Relaxed structures from a DFT study of gaseous TaCl5(py); name: pentachloro(pyridine)tantalum

They can include metastable forms and fragments. An ion may have rearranged or come apart. Learned potentials proposed many of the starting structures.

The neutral form of TaCl5(py) (5 C, 5 Cl, 5 H, 1 N and 1 Ta atoms, singlet), relaxed in ωB97X-D3(BJ):
17
pbc="F F F"
Ta 1.92 -0.189 -1.551
Cl 0.525 -1.675 -2.677
Cl 0.878 1.584 -2.644
Cl 3.683 -0.363 -2.969
Cl 2.557 -1.923 -0.133
Cl 2.908 1.337 -0.094
C 0.289 -0.045 1.247
C -0.761 0.057 2.151
C -2.058 0.202 1.662
C -2.252 0.24 0.282
C -1.147 0.131 -0.554
N 0.101 -0.008 -0.081
H 1.318 -0.161 1.587
H -0.553 0.022 3.222
H -2.907 0.286 2.346
H -3.246 0.352 -0.154
H -1.255 0.154 -1.638

The cation of TaCl5(py) (5 C, 5 Cl, 5 H, 1 N and 1 Ta atoms, charge +1, doublet), relaxed in ωB97X-D3(BJ):
17
pbc="F F F"
Ta 1.966 -0.476 -1.393
Cl 0.667 -1.757 -2.701
Cl 1.201 1.65 -2.347
Cl 3.799 -0.501 -2.68
Cl 2.717 -1.847 0.217
Cl 2.653 1.585 -0.256
C 0.213 -0.066 1.265
C -0.88 0.164 2.087
C -2.14 0.319 1.509
C -2.253 0.239 0.121
C -1.113 0.007 -0.633
N 0.106 -0.148 -0.077
H 1.209 -0.188 1.69
H -0.736 0.219 3.168
H -3.021 0.5 2.131
H -3.215 0.355 -0.382
H -1.172 -0.058 -1.72

The anion of TaCl5(py) (5 C, 5 Cl, 5 H, 1 N and 1 Ta atoms, charge -1, doublet), relaxed in ωB97X-D3(BJ):
17
pbc="F F F"
Ta 1.891 -0.2 -1.523
Cl 0.484 -1.599 -2.917
Cl 0.894 1.721 -2.51
Cl 3.729 -0.409 -2.991
Cl 2.382 -2.066 -0.131
Cl 3.137 1.221 -0.003
C 0.292 0.052 1.245
C -0.759 0.158 2.151
C -2.065 0.214 1.665
C -2.266 0.16 0.286
C -1.16 0.05 -0.551
N 0.093 -0.003 -0.079
H 1.333 0.016 1.568
H -0.545 0.2 3.222
H -2.913 0.298 2.351
H -3.268 0.196 -0.147
H -1.259 -0.009 -1.636

The neutral form of TaCl4(py) (5 C, 4 Cl, 5 H, 1 N and 1 Ta atoms, doublet), relaxed in ωB97X-D3(BJ):
16
pbc="F F F"
Ta -1.167 -2.098 -0.957
Cl -2.167 -3.877 -2.064
Cl -0.361 -1.126 -2.886
Cl -3.063 -1.424 0.177
Cl 0.159 -3.382 0.432
C 1.148 -0.277 0.377
C 1.834 0.86 0.791
C 1.156 2.077 0.831
C -0.185 2.108 0.452
C -0.796 0.926 0.053
N -0.143 -0.246 0.015
H 1.637 -1.251 0.335
H 2.885 0.782 1.076
H 1.667 2.989 1.151
H -0.761 3.036 0.464
H -1.844 0.903 -0.247

The cation of TaCl4(py) (5 C, 4 Cl, 5 H, 1 N and 1 Ta atoms, charge +1, singlet), relaxed in ωB97X-D3(BJ):
16
pbc="F F F"
Ta 2.272 1.217 -0.186
Cl 2.996 -0.416 -1.537
Cl 2.296 0.871 2.028
Cl 4.186 2.384 -0.244
Cl 1 2.851 -1.045
C -0.692 0.635 0.679
C -1.94 0.064 0.851
C -2.22 -1.149 0.215
C -1.231 -1.734 -0.571
C -0.002 -1.098 -0.694
N 0.272 0.07 -0.082
H -0.449 1.581 1.167
H -2.681 0.566 1.477
H -3.196 -1.627 0.332
H -1.398 -2.68 -1.09
H 0.788 -1.536 -1.302

The anion of TaCl4(py) (5 C, 4 Cl, 5 H, 1 N and 1 Ta atoms, charge -1, triplet), relaxed in ωB97X-D3(BJ):
16
pbc="F F F"
Ta -1.141 -1.988 -0.878
Cl -2.145 -4.027 -1.744
Cl -3.185 -0.817 -1.156
Cl -0.643 -3.013 1.181
Cl 0.473 -1.971 -2.593
C 1.105 -0.292 0.243
C 1.828 0.775 0.741
C 1.217 2.028 0.907
C -0.141 2.121 0.545
C -0.81 1.02 0.051
N -0.222 -0.211 -0.118
H 1.569 -1.269 0.11
H 2.879 0.619 1
H 1.767 2.887 1.299
H -0.689 3.063 0.646
H -1.86 1.075 -0.234
